Relaxed structures from a DFT study of an N vacancy near the interface of Al2O3 on Al0.25Ga0.75N(0001)

They can include metastable forms and reference structures, such as a clean host or a free molecule. Learned potentials proposed many of the starting structures, and made any amorphous part.

A periodic cell (Al142Ga112H8N149O158, charge +3), relaxed in HSE06:
569
Lattice="11.037 11.47 0 -11.92 11.47 0 -0.3357 -0.4538 23.5157" pbc="T T T"
N -8.433 12.356 0.037
N 3.045 12.357 0.018
N 2.527 3.997 0.14
N -0.538 4.798 0.111
N -3.643 5.495 0.076
N 0.799 10.093 0.067
N 5.13 14.648 0.05
N -6.341 14.651 0.051
N 2.084 15.469 0.118
N -0.974 16.265 0.115
N -4.081 16.966 0.075
N 0.355 21.556 0.065
N 0.357 1.683 0.232
N 4.709 6.294 0.206
N -4.561 8.592 0.191
N 6.916 8.595 0.191
N -0.088 13.154 0.201
N -3.199 13.869 0.157
N 8.275 13.869 0.156
N 4.266 17.759 0.208
N 1.73 7.086 0.282
N -1.443 7.846 0.332
N -7.534 9.325 0.253
N 3.942 9.331 0.254
N -2.365 10.922 0.33
N 9.108 10.922 0.331
N -5.384 11.63 0.319
N 6.089 11.635 0.323
N 1.289 18.55 0.283
N -1.885 19.314 0.332
Ga -1.02 3.017 0.734
Ga -8.917 10.607 0.74
Al -6.735 12.929 0.709
Al 4.725 12.929 0.724
Ga -9.735 13.649 0.72
Ga 1.738 13.65 0.718
Ga -1.445 14.477 0.745
Ga -4.567 15.19 0.68
Ga 6.896 15.19 0.682
Ga -7.589 15.942 0.749
Ga 1.207 5.267 0.781
Ga -1.918 6.005 0.801
Ga -4.947 6.764 0.776
Al 3.483 7.579 0.84
Ga 0.348 8.36 0.849
Ga 2.562 10.628 0.753
Ga -0.524 11.343 0.802
Ga 3.872 15.932 0.761
Ga 0.776 16.72 0.797
Ga -2.351 17.468 0.802
Ga -5.382 18.237 0.773
Al 3.041 19.038 0.842
Ga -0.091 19.814 0.847
Ga -0.973 22.794 0.792
Ga -2.817 9.096 0.895
Ga 8.66 9.091 0.894
Al -5.816 9.833 0.856
Al 5.658 9.838 0.856
Al -3.635 12.189 0.877
Al 7.833 12.189 0.878
N -0.985 2.98 2.702
N 4.327 4.5 2.724
N -4.963 6.799 2.737
N 6.522 6.801 2.737
N 3.393 7.563 2.735
N -5.825 9.889 2.749
N 5.653 9.892 2.748
N -8.934 10.648 2.713
N 2.545 10.67 2.72
N -0.535 11.374 2.749
N 10.936 11.356 2.748
N -6.735 12.864 2.665
N 4.722 12.863 2.674
N 1.705 13.639 2.698
N -1.409 14.44 2.704
N -4.523 15.197 2.691
N 6.945 15.198 2.692
N 3.864 15.959 2.726
N 2.951 19.025 2.735
N 1.222 5.317 2.752
N -1.874 6.015 2.765
N 0.384 8.313 2.796
N -2.761 9.091 2.817
N 8.719 9.088 2.818
N -3.678 12.153 2.761
N 7.794 12.153 2.764
N -9.772 13.64 2.773
N 0.791 16.771 2.756
N -2.312 17.482 2.763
N -0.055 19.775 2.795
Ga 0.298 1.682 3.278
Ga 2.558 4.038 3.269
Ga -3.657 5.505 3.348
Ga 4.757 6.302 3.337
Ga -7.609 9.348 3.334
Ga 3.861 9.374 3.337
Al -5.406 11.645 3.326
Al 6.049 11.654 3.33
Al -8.44 12.359 3.262
Al 2.993 12.403 3.329
Ga -0.08 13.17 3.346
Ga -3.182 13.946 3.343
Ga 8.268 13.948 3.347
Ga -6.273 14.665 3.301
Ga 5.183 14.662 3.309
Ga 2.099 15.444 3.336
Ga -4.089 16.974 3.347
Ga 4.306 17.746 3.342
Ga -0.545 4.755 3.369
Al 1.674 7.062 3.364
Ga -1.418 7.81 3.372
Ga -4.529 8.575 3.396
Ga 6.945 8.582 3.393
Ga 0.804 10.124 3.388
Ga -2.314 10.889 3.382
Ga 9.144 10.882 3.383
Ga -0.974 16.215 3.372
Al 1.234 18.507 3.366
Ga -1.857 19.271 3.372
Ga 0.361 21.573 3.386
N -5.398 11.645 5.239
N 6.077 11.649 5.238
N -8.486 12.336 5.225
N 0.298 1.715 5.308
N -2.697 2.476 5.32
N 2.552 4.002 5.29
N -0.552 4.701 5.347
N -3.669 5.544 5.31
N -6.686 6.309 5.306
N 4.794 6.32 5.308
N 1.661 7.036 5.273
N -1.448 7.834 5.332
N -7.641 9.379 5.298
N 3.836 9.388 5.296
N -10.656 10.13 5.348
N 0.822 10.129 5.339
N -2.307 10.836 5.342
N 2.959 12.367 5.252
N -0.133 13.192 5.309
N -3.14 13.945 5.311
N -6.278 14.683 5.278
N 5.197 14.681 5.274
N 2.096 15.445 5.293
N -0.997 16.175 5.337
N -4.111 17.012 5.309
N 1.217 18.504 5.272
N -1.886 19.306 5.331
Ga 2.11 2.186 5.385
N -4.494 8.561 5.354
N 6.985 8.565 5.35
N 9.172 10.841 5.35
Ga -0.096 -0.099 5.948
Al -0.987 2.964 5.936
Ga -4.081 3.739 5.9
Ga 4.345 4.52 5.86
Ga 1.205 5.271 5.925
Ga -1.885 6.031 5.915
Al -4.955 6.804 5.9
Al 6.539 6.811 5.891
Ga -8.053 7.563 5.898
Ga 3.427 7.592 5.9
Ga 0.336 8.339 5.919
Al -2.748 9.086 5.922
Al 8.73 9.076 5.911
Ga -5.845 9.86 5.899
Ga 5.628 9.87 5.902
Al -8.929 10.606 5.899
Al 2.546 10.636 5.916
Ga -3.623 12.149 5.908
Ga 7.832 12.149 5.912
Ga -6.72 12.901 5.87
Ga 4.725 12.899 5.891
Ga 1.65 13.662 5.937
Al -1.415 14.427 5.94
Ga -4.494 15.205 5.907
Ga 3.869 15.971 5.879
Ga 0.776 16.716 5.941
Ga -2.314 17.491 5.912
Ga -0.099 19.784 5.929
Ga -0.532 11.393 5.952
N 4.306 4.517 7.814
N -4.952 6.811 7.793
N 6.555 6.814 7.786
N -2.732 9.1 7.823
N 8.75 9.078 7.814
N -8.92 10.584 7.819
N 2.562 10.609 7.82
N -6.761 12.929 7.839
N 4.714 12.914 7.846
N 3.818 15.963 7.824
N -0.059 -0.063 7.924
N -0.996 2.907 7.867
N -4.067 3.717 7.859
N 1.233 5.238 7.917
N -1.861 6.008 7.864
N -8.053 7.598 7.857
N 3.429 7.623 7.865
N 0.329 8.334 7.874
N -5.903 9.881 7.857
N 5.585 9.876 7.855
N -0.503 11.425 7.914
N -3.627 12.179 7.875
N 7.843 12.176 7.884
N 1.612 13.697 7.918
N -1.424 14.376 7.856
N -4.486 15.168 7.868
N 0.803 16.693 7.922
N -2.301 17.477 7.858
N -0.094 19.787 7.885
Ga -6.721 6.28 8.41
Ga 4.81 6.368 8.412
Ga -4.515 8.613 8.436
Ga 6.957 8.624 8.436
Ga 5.161 14.705 8.434
Al -2.811 2.469 8.452
Ga -0.595 4.733 8.536
Ga -3.65 5.534 8.466
Ga 1.66 7.135 8.512
Ga -1.433 7.8 8.506
Al -7.603 9.307 8.463
Al 3.854 9.394 8.464
Ga 0.804 10.115 8.533
Ga 9.131 10.827 8.494
Ga -2.273 10.882 8.5
Ga -5.359 11.64 8.501
Ga 6.04 11.662 8.501
Ga 2.947 12.396 8.506
Al -0.112 13.163 8.541
Al -3.162 13.922 8.46
Ga -6.27 14.717 8.458
Al 2.123 15.437 8.476
Ga -1.012 16.183 8.505
Ga -4.067 16.991 8.469
Ga 1.231 18.507 8.505
Ga -1.861 19.246 8.507
Al 2.696 4.419 8.617
Ga -10.684 10.066 8.567
Ga -8.225 12.101 8.651
Al -0.144 1.547 8.751
N -2.697 2.472 10.33
N -6.712 6.277 10.33
N 4.763 6.277 10.328
N -3.147 13.937 10.344
N 2.645 3.993 10.393
N -3.672 5.542 10.413
N -4.547 8.705 10.368
N 6.935 8.703 10.368
N -7.635 9.419 10.354
N 3.853 9.415 10.359
N -2.267 10.885 10.445
N 9.215 10.883 10.438
N -6.32 14.744 10.382
N 5.158 14.74 10.368
N 2.208 15.448 10.386
N -4.114 17.007 10.417
N 0.272 1.687 10.541
N -0.613 4.705 10.493
N 1.692 7.035 10.472
N -1.42 7.764 10.451
N -10.637 10.039 10.517
N 0.847 10.045 10.496
N -5.477 11.681 10.454
N 6.02 11.679 10.461
N -8.564 12.367 10.486
N 2.923 12.362 10.474
N -0.14 13.151 10.493
N -1.049 16.169 10.475
N 1.25 18.496 10.477
N -1.863 19.227 10.451
Ga -4.09 3.726 10.918
Ga 1.193 5.238 10.935
Ga -4.501 15.189 10.931
Ga 0.791 16.662 10.895
Al 4.42 4.575 11.028
Ga -4.983 6.871 10.964
Ga 6.511 6.873 10.97
Ga -7.987 7.583 10.976
Ga 3.497 7.613 10.982
Ga -2.737 9.113 11.01
Ga 8.741 9.094 11.012
Al -5.888 9.905 10.994
Al 5.588 9.913 10.996
Ga 4.673 12.986 11.03
Al -1.46 14.401 11.047
Al 3.936 16.028 10.99
Ga 2.065 2.24 11.087
Al -1.064 2.971 11.109
Al -8.94 10.563 11.149
Al 2.549 10.605 11.11
Ga -3.632 12.157 11.063
Ga 7.827 12.159 11.062
Ga -6.766 13.002 11.078
Ga 1.641 13.7 11.072
Ga -1.964 6.035 11.19
Ga 0.329 8.273 11.159
Ga -12.002 11.229 11.246
Ga -0.501 11.291 11.189
Ga -2.381 17.475 11.184
Ga -0.109 19.697 11.163
H -3.648 12.155 12.6
H 7.915 12.18 12.596
O 1.18 5.003 12.736
O -4.868 7.362 12.72
O 6.606 7.363 12.724
O -6.158 9.92 12.726
O 5.323 9.918 12.73
O 6.889 14.83 12.736
O 0.718 16.459 12.719
O -7.591 7.488 12.769
O 3.885 7.48 12.771
O -2.399 8.95 12.822
O -7.207 13.508 12.847
O 4.293 13.49 12.84
O -4.598 14.82 12.752
O -7.171 16.24 12.77
O 4.298 16.232 12.75
O -2.842 20.427 12.824
O -1.094 2.994 12.899
O -8.889 10.787 12.915
O 2.583 10.776 12.899
O -1.521 14.445 12.867
O 1.868 2.447 12.972
O -2.476 6.106 13.014
O 0.242 7.865 13.044
O -0.242 10.719 12.985
O 1.435 13.898 12.988
O -2.919 17.582 13.008
O -0.681 22.183 13.016
O -0.199 19.333 13.052
Al -3.313 7.646 13.571
Al 5.246 14.846 13.632
Al -3.757 19.118 13.571
Al 0.477 3.607 13.707
Al -6.145 8.3 13.704
Al 5.331 8.311 13.707
Al -6.231 14.851 13.658
Al 0.065 15.036 13.674
Al -2.767 2.85 13.793
Al 4.003 6.055 13.814
Al 0.847 6.384 13.817
Al 4.149 10.748 13.847
Al -3.166 14.317 13.759
Al 3.564 17.516 13.796
Al 0.404 17.831 13.798
Al -7.314 10.74 13.853
Al -0.899 9.19 13.963
Al -8.619 13.641 14.006
Al 2.882 13.624 13.986
Al -1.345 20.632 13.987
Al -10.34 11.142 14.226
Al 1.138 11.143 14.189
O -0.355 5.317 14.58
O -3.226 12.741 14.613
O 8.257 12.731 14.621
O -0.805 16.805 14.587
O 1.984 17.636 14.645
O 2.425 6.175 14.658
Al -2.141 5.702 14.813
O -4.5 8.566 14.754
O 6.978 8.569 14.756
O -6.374 11.888 14.815
O 5.114 11.874 14.818
O 3.732 14.979 14.847
Al -2.582 17.172 14.804
O -6.36 6.788 14.907
O 5.119 6.793 14.915
O -7.223 9.311 14.874
O 4.248 9.312 14.871
O -7.768 14.997 14.852
O -1.862 7.593 14.985
O -8.82 12.149 14.989
O 2.677 12.131 14.975
O -2.304 19.075 14.983
O 0.446 0.794 15.081
O -2.441 3.955 15.072
O 0.739 9.632 15.117
O -1.998 10.194 15.116
O 9.484 10.191 15.128
O 0.008 12.261 15.069
O -5.219 14.381 15.092
O 6.296 14.375 15.061
O -2.898 15.424 15.052
O 0.305 21.099 15.133
Al -1.746 11.917 15.263
Al 9.731 11.913 15.278
O 0.87 3.345 15.414
Al 6.616 12.54 15.443
Al -4.864 12.551 15.444
O 0.414 14.818 15.402
O -3.949 5.852 15.531
O -4.391 17.328 15.525
Al -3.464 9.545 15.849
Al 8.013 9.545 15.854
Al -4.957 7.24 16.013
Al 6.522 7.244 16.017
Al -3.972 4.14 16.195
Al -4.413 15.615 16.189
Al -0.111 4.742 16.343
Al -0.55 16.212 16.33
Al 2.369 6.358 16.431
O -4.204 11.012 16.409
O 7.279 11.012 16.42
Al -7.392 12.224 16.367
Al 4.087 12.222 16.36
Al 1.928 17.819 16.418
Al 0.555 1.931 16.575
Al -7.439 9.03 16.566
Al 4.037 9.034 16.563
Al 0.113 13.402 16.562
Al -7.567 15.33 16.601
Al 3.91 15.322 16.593
O -8.951 8.099 16.733
O 2.523 8.107 16.732
O -1.165 1.297 16.787
O -1.719 5.686 16.811
O 0.738 6.168 16.827
Al 0.988 9.103 16.773
O -1.608 12.767 16.774
O -2.167 17.159 16.81
O 0.301 17.633 16.835
Al 0.552 20.56 16.785
Al -1.824 7.467 16.919
Al -2.265 18.937 16.921
O -3.483 8.168 16.975
O -5.761 12.804 17.04
O 5.723 12.814 17.033
O -3.925 19.636 16.978
O -8.103 13.731 17.134
O 3.374 13.726 17.131
O -6.16 7.945 17.225
O 5.315 7.946 17.227
O -5.989 15.893 17.232
O 5.492 15.877 17.225
O 3.263 5.11 17.297
O -0.675 8.779 17.305
O -7.522 10.662 17.303
O 3.961 10.664 17.303
O 2.827 16.577 17.286
O -1.114 20.248 17.309
O -0.192 3.419 17.565
O -0.639 14.889 17.556
O -2.982 3.71 17.678
O -3.426 15.18 17.67
Al -4.751 11.756 17.938
Al 6.723 11.764 17.941
Al -1.867 2.389 17.966
O -10.402 12.799 18.012
O 1.072 12.802 18.003
Al -2.306 13.86 17.955
O -9.912 9.799 18.367
O 1.56 9.804 18.361
Al -2.398 5.247 18.57
O -3.428 12.577 18.649
Al -2.839 16.715 18.565
O 8.049 12.578 18.658
Al -8.666 13.699 18.811
Al 2.814 13.701 18.809
O -1.754 7.09 18.856
Al -6.411 7.583 18.949
Al 5.062 7.586 18.95
O -2.193 18.575 18.86
Al -1.192 9.231 18.974
Al 5.444 16.014 19.049
Al -1.64 20.686 18.981
O -5.575 10.705 19.093
O 5.901 10.711 19.094
Al -10.398 11.38 19.108
Al 1.082 11.387 19.104
Al -6.035 16.02 19.055
O 2.105 3.589 19.232
O -2.794 10.02 19.222
O 8.683 10.019 19.229
Al -7.392 10.568 19.221
Al 4.082 10.571 19.22
O -0.633 10.936 19.186
O 1.663 15.062 19.221
Al 2.483 16.69 19.247
O -1.074 22.397 19.189
Al 0.279 3.359 19.35
Al 2.921 5.22 19.254
O 4.642 5.922 19.312
O 1.674 6.561 19.349
O -7.736 8.732 19.271
O 3.736 8.733 19.266
Al -0.164 14.834 19.34
O 4.205 17.389 19.3
O 1.235 18.032 19.35
O -0.922 2.062 19.488
O -0.839 4.834 19.522
Al 1.937 8.367 19.525
O -8.523 11.994 19.482
O 2.951 11.994 19.474
O -1.368 13.539 19.482
O -7.141 14.665 19.53
O 4.34 14.663 19.526
O -1.28 16.311 19.507
Al 1.501 19.832 19.53
O -3.958 5.118 19.578
Al -2.075 11.871 19.571
Al 9.404 11.863 19.574
O -4.397 16.591 19.578
Al -0.19 6.576 19.702
Al -4.369 9.604 19.732
Al 7.103 9.608 19.732
Al -0.63 18.043 19.701
O -4.988 8.015 19.814
O 6.486 8.018 19.814
O 0.108 8.428 19.954
O -0.329 19.899 19.963
O -10.339 11.121 21.028
O 1.139 11.12 21.022
O 0.541 3.519 21.235
O 3.034 5.04 21.186
O -7.5 10.529 21.201
O 3.977 10.529 21.194
O -5.217 13.467 21.23
O 6.258 13.464 21.229
O 0.099 14.996 21.222
O 2.595 16.512 21.175
O -9.436 8.582 21.349
O 2.038 8.581 21.346
O -2.637 11.999 21.295
O 8.844 11.998 21.299
O -8.517 13.67 21.445
O 2.96 13.672 21.431
Al -6.702 14.326 21.404
Al 4.772 14.322 21.408
O -6.136 16.146 21.427
O 5.341 16.143 21.428
O -2.559 3.763 21.482
Al -3.901 5.042 21.511
O -0.67 6.291 21.465
O -4.248 9.672 21.503
O 7.224 9.675 21.503
Al -8.74 11.842 21.542
Al 2.736 11.844 21.546
O -2.998 15.236 21.481
Al -4.338 16.514 21.51
O -1.114 17.758 21.463
O -3.468 6.837 21.613
O -6.66 7.552 21.603
O 4.814 7.559 21.604
O -1.46 9.196 21.632
Al 0.469 9.518 21.629
O -3.914 18.311 21.613
O -1.905 20.665 21.633
Al 0.025 20.98 21.622
Al -0.9 4.466 21.694
Al 1.792 15.024 21.746
Al -1.337 15.933 21.706
Al 2.235 3.552 21.753
Al 4.463 5.814 21.847
Al -4.86 7.988 21.755
Al 6.615 7.992 21.755
Al -3.598 13.507 21.772
Al 7.875 13.505 21.77
Al -7.812 8.915 21.897
Al 3.66 8.922 21.899
Al 4.02 17.278 21.853
Al -1.86 7.46 22.018
Al -2.736 10.394 22.024
Al 8.737 10.392 22.023
Al -2.303 18.927 22.017
H 0.026 1.212 22.727
H -0.43 12.678 22.697
H 1.365 6.667 22.779
H -5.683 11.149 22.811
H 5.781 11.162 22.814
H 0.923 18.12 22.78
